Relaxed structures: ZnTe/ZnS0.25Te0.75 on ZnS0.25Te0.75(001)

Each layer is strained to the substrate's lattice, and an alloy is one quasirandom cell.

Bulk ZnTe, strained in its (001) plane (ZnTe), relaxed in r2SCAN+rVV10:
{"group": "I-4m2", "cell": {"a": 4.178, "c": 6.28}, "sites": [["Te", "2b", 0, 0, 0.5], ["Zn", "2d", 0, 0.5, 0.75]]}

A superlattice of the two layers (6 S, 42 Te and 48 Zn atoms), relaxed in r2SCAN:
96
Lattice="8.3552 0 0 0 8.3552 0 0 0 36.5225" pbc="T T T"
Zn 0.046 4.029 0.632
Zn 0.005 0.145 0.696
Zn 4.133 4.194 0.78
Zn 4.18 8.346 0.849
Te 6.302 4.166 2.246
Te 2.052 0.023 2.338
Te 6.308 0.019 2.327
Te 2.047 4.166 2.324
Zn 6.305 6.245 3.848
Zn 2.073 2.098 3.912
Zn 6.262 2.118 3.874
Zn 2.05 6.271 3.874
Te 4.178 2.099 5.447
Te 4.182 6.265 5.399
Te 8.337 2.097 5.469
Te 8.347 6.265 5.474
Zn 8.35 0.006 7.036
Zn 4.175 4.194 7.001
Zn 8.351 4.179 7.04
Zn 4.176 8.348 6.991
Te 2.095 0.001 8.59
Te 6.251 -0.001 8.587
Te 2.094 4.183 8.588
Te 6.253 4.182 8.589
Zn 2.081 2.096 10.162
Zn 6.251 2.09 10.155
Zn 2.076 6.263 10.165
Zn 6.252 6.267 10.157
Te 4.173 2.099 11.73
Te 8.341 2.095 11.73
Te 4.172 6.26 11.728
Te 8.339 6.263 11.729
Zn 4.177 0 13.277
Zn 4.197 4.18 13.311
Zn 8.332 4.181 13.313
Zn 8.352 8.353 13.294
Te 2.096 8.344 14.842
Te 2.092 4.181 14.851
Te 6.261 4.189 14.924
Te 6.257 8.352 14.854
Zn 2.101 2.082 16.392
Zn 2.114 6.262 16.421
Zn 6.267 2.055 16.454
Zn 6.242 6.31 16.482
Te 0.035 2.047 17.977
Te 4.153 2.053 17.999
Te 0.03 6.311 17.982
Te 4.148 6.303 18.063
Zn 4.173 4.143 19.538
Zn 0.008 4.18 19.453
Zn 0.172 8.354 19.622
Zn 4.006 0.039 19.68
Te 6.298 0.023 21.029
Te 6.305 4.148 21.043
S 2.057 0.033 21.064
Te 2.054 4.161 21.052
Zn 2.067 6.428 22.408
Zn 1.948 1.951 22.512
Zn 6.28 6.274 22.539
Zn 6.455 2.07 22.636
Te 4.17 2.071 23.944
S 0.044 2.053 23.972
Te 4.146 6.285 24.025
Te 0.031 6.277 24.052
Zn 0.003 0.185 25.421
Zn 0.022 3.967 25.393
Zn 4.181 0.045 25.547
Zn 4.171 4.133 25.529
Te 2.063 0.076 27.036
Te 6.298 0.088 27.04
Te 2.063 4.072 27.037
Te 6.302 4.093 27.047
Zn 2.071 6.25 28.429
Zn 6.289 6.286 28.473
Zn 2.096 2.069 28.732
Zn 6.256 2.064 28.762
S 4.147 2.049 29.99
S 0.028 2.053 29.973
Te 0.026 6.29 30.003
Te 4.157 6.282 29.998
Zn 0.012 3.997 31.28
Zn 4.172 3.979 31.328
Zn 0.147 0.171 31.407
Zn 4.019 0.177 31.448
S 2.059 0.109 32.825
Te 6.285 0.095 32.828
Te 2.069 4.119 32.859
Te 6.294 4.088 32.852
Zn 2.066 6.465 34.117
Zn 6.265 6.283 34.251
Zn 1.955 1.952 34.351
Zn 6.444 2.073 34.515
Te 4.134 6.304 35.748
S 0.056 2.056 35.814
Te 4.156 2.061 35.817
Te 0.03 6.299 35.759
